Relaxed structures from a DFT study of Mg substituting for Si at the (011) twin boundary in C54 TiSi2

They can include metastable forms and reference structures, such as a clean host or a free molecule. Learned potentials proposed many of the starting structures, and made any amorphous part.

A bicrystal and its third vector (MgSi127Ti64), relaxed in r2SCAN:
192
Lattice="9.5577 5.9227 -0.0008 -9.5577 5.9227 -0.003 0.0027 -0.0078 23.9346" pbc="T T T"
Ti -0.639 1.709 0.001
Ti -4.142 4.671 0
Ti 0.637 4.672 0.001
Ti 5.415 4.671 0.003
Ti -5.417 7.632 -0.002
Ti -0.639 7.633 -0.001
Ti 4.139 7.632 0
Ti 0.637 10.593 0
Si -3.002 2.649 1.156
Si 1.776 2.646 1.154
Si -6.559 5.609 1.155
Si -1.78 5.611 1.155
Si 3 5.609 1.154
Si 7.779 5.606 1.157
Si -2.999 8.57 1.155
Si 1.777 8.569 1.153
Si 0.604 0.645 1.993
Si -5.385 3.61 1.993
Si -0.606 3.611 1.993
Si 4.174 3.607 1.991
Si -4.175 6.572 1.994
Si 0.602 6.573 1.994
Si 5.383 6.57 1.992
Si -0.605 9.53 1.995
Ti -1.777 1.571 3.023
Ti -3.001 4.536 3.026
Ti 1.776 4.535 3.024
Ti 6.558 4.533 3.033
Ti -6.558 7.494 3.022
Ti -1.781 7.495 3.031
Ti 2.999 7.496 3.025
Ti 1.778 10.454 3.027
Si 0.589 2.507 3.974
Si -5.368 5.465 3.979
Si -0.591 5.47 3.982
Si 4.187 5.47 3.975
Si -4.19 8.425 3.982
Si 0.586 8.426 3.985
Si 5.369 8.429 3.974
Si -0.592 11.383 3.98
Si -1.788 3.517 5.017
Si 2.991 3.519 5.014
Si -7.773 6.475 5.015
Si -2.991 6.481 5.028
Si 1.788 6.48 5.022
Si 6.568 6.485 5.014
Si -1.796 9.427 5.033
Si 2.993 9.439 5.02
Ti -0.593 1.481 5.968
Ti -4.181 4.435 5.976
Ti 0.596 4.439 5.972
Ti 5.379 4.445 5.962
Ti -5.38 7.394 5.97
Ti -0.595 7.4 5.994
Ti 4.183 7.402 5.97
Ti 0.601 10.356 5.975
Si -2.986 2.399 6.929
Si 1.785 2.407 6.92
Si -6.567 5.349 6.929
Si -1.783 5.354 6.934
Si 2.995 5.357 6.938
Si 7.781 5.367 6.914
Si 1.798 8.317 6.942
Si -3.022 8.344 7.019
Si 4.166 3.429 7.938
Si -4.189 6.321 7.94
Si 0.588 0.448 7.973
Si -5.365 3.404 7.978
Si -0.58 3.404 7.976
Si 0.609 6.365 7.988
Si 5.364 6.381 7.956
Si -0.581 9.343 7.983
Ti -1.774 1.372 8.926
Ti -2.987 4.32 8.928
Ti 1.783 4.329 8.948
Ti 6.601 4.424 8.9
Ti -6.618 7.277 8.896
Ti -1.717 7.265 8.929
Ti 3.012 7.292 8.941
Ti 1.791 10.268 8.94
Mg -4.175 8.185 9.944
Si 0.613 2.287 9.981
Si -0.577 5.234 9.984
Si 4.212 5.212 9.962
Si -5.335 5.325 9.994
Si 0.615 8.22 9.975
Si 5.384 8.224 9.973
Si -0.599 11.183 9.974
Si -1.771 3.249 10.821
Si 3.047 3.221 10.826
Si -2.894 6.118 10.846
Si -7.781 6.211 10.829
Si 1.795 6.217 10.822
Si 6.569 6.247 10.825
Si -1.813 9.187 10.798
Si 3.026 9.199 10.81
Ti -0.63 1.232 11.982
Ti -4.14 4.179 11.99
Ti 0.65 4.183 11.977
Ti 5.428 4.262 12.033
Ti 4.149 7.15 11.974
Ti -0.616 7.155 11.978
Ti 0.629 10.104 11.972
Ti -5.483 7.087 12.079
Si -1.776 3.253 13.136
Si 3.003 3.265 13.148
Si -7.799 6.204 13.14
Si -3.013 6.204 13.14
Si 1.783 6.214 13.133
Si 6.572 6.24 13.14
Si -1.779 9.175 13.119
Si 2.989 9.169 13.126
Si 0.603 2.293 13.981
Si -5.38 5.222 14.004
Si -0.598 5.251 13.972
Si 4.168 5.268 13.987
Si -4.166 8.229 13.958
Si 0.604 8.213 13.975
Si 5.377 8.219 13.982
Si -0.608 11.17 13.973
Ti -1.774 1.371 15.015
Ti -2.997 4.322 15.018
Ti 1.778 4.331 15.016
Ti 6.56 4.331 15.006
Ti -6.551 7.286 14.999
Ti -1.777 7.288 15
Ti 2.999 7.29 15.015
Ti 1.778 10.243 15.012
Si 0.589 0.429 15.959
Si -5.365 3.39 15.971
Si -0.588 3.398 15.964
Si 4.195 3.389 15.965
Si -4.181 6.352 15.967
Si 0.589 6.357 15.963
Si 5.372 6.358 15.966
Si -0.587 9.316 15.96
Si -2.99 2.383 17.008
Si 1.792 2.38 17.001
Si -6.563 5.343 17.005
Si -1.783 5.345 17.006
Si 2.997 5.344 17.006
Si 7.773 5.343 17.008
Si -2.987 8.306 17.001
Si 1.788 8.304 17.008
Ti -0.592 1.462 17.96
Ti -4.179 4.423 17.963
Ti 0.6 4.422 17.959
Ti 5.379 4.423 17.963
Ti -5.37 7.383 17.957
Ti -0.593 7.384 17.961
Ti 4.186 7.382 17.963
Ti 0.599 10.346 17.959
Si -1.782 3.502 18.915
Si 2.997 3.501 18.914
Si -7.767 6.464 18.909
Si -2.987 6.464 18.915
Si 1.79 6.462 18.916
Si 6.57 6.463 18.915
Si -1.784 9.426 18.913
Si 2.996 9.424 18.915
Si 0.594 2.49 19.955
Si -5.365 5.453 19.957
Si -0.585 5.451 19.957
Si 4.193 5.451 19.956
Si -4.185 8.413 19.956
Si 0.594 8.414 19.955
Si 5.373 8.413 19.957
Si -0.586 11.374 19.956
Ti -1.774 1.557 20.909
Ti -2.997 4.518 20.909
Ti 1.782 4.517 20.908
Ti 6.561 4.518 20.911
Ti -6.553 7.48 20.905
Ti -1.774 7.48 20.908
Ti 3.005 7.48 20.908
Ti 1.781 10.441 20.908
Si 0.609 0.632 21.942
Si -5.379 3.593 21.943
Si -0.6 3.593 21.943
Si 4.179 3.593 21.942
Si -4.17 6.555 21.941
Si 0.609 6.554 21.943
Si 5.387 6.554 21.943
Si -0.601 9.517 21.941
Si -2.996 2.632 22.782
Si 1.783 2.632 22.781
Si -6.553 5.593 22.781
Si -1.774 5.593 22.781
Si 3.004 5.593 22.78
Si 7.784 5.593 22.784
Si -2.996 8.554 22.782
Si 1.782 8.554 22.78

A bicrystal and its third vector (MgSi31Ti16), relaxed in r2SCAN:
48
Lattice="4.7789 0 0.0019 0 5.9227 -0.0085 0.0093 -0.0345 24.064" pbc="T T T"
Si 1.774 2.655 1.141
Si 3 5.617 1.141
Si 0.601 0.655 1.979
Si 4.17 3.616 1.977
Ti 2.997 1.58 3.012
Ti 1.777 4.543 3.012
Si 0.588 2.514 3.969
Si 4.183 5.474 3.966
Si 1.787 0.573 5.006
Si 2.981 3.515 5.005
Ti 0.605 4.452 5.949
Ti 4.182 1.489 5.964
Si 3.007 5.355 6.906
Si 1.774 2.444 7.01
Si 0.594 0.419 7.931
Si 4.189 3.435 7.948
Ti 3.007 1.29 8.908
Ti 1.857 4.417 8.933
Mg 0.604 2.256 10.009
Si 4.268 5.241 10.058
Si 1.898 0.202 10.948
Si 3.022 3.208 10.874
Ti 0.647 4.196 12.137
Ti 4.123 1.121 12.18
Si 2.998 3.217 13.226
Si 1.774 0.255 13.253
Si 0.608 2.266 14.082
Si 4.176 5.187 14.122
Ti 3.012 1.326 15.114
Ti 1.788 4.279 15.13
Si 0.603 0.385 16.081
Si 4.202 3.345 16.084
Si 1.801 2.336 17.118
Si 3.005 5.299 17.122
Ti 4.199 1.413 18.079
Ti 0.61 4.377 18.078
Si 1.802 0.497 19.03
Si 3.008 3.455 19.03
Si 0.606 2.444 20.074
Si 4.203 5.405 20.073
Ti 3.016 1.512 21.025
Ti 1.793 4.473 21.023
Si 0.621 0.585 22.059
Si 4.19 3.547 22.059
Si 1.792 2.586 22.896
Si 3.016 5.546 22.896
Ti 4.148 1.683 24.05
Ti 0.643 4.644 24.052
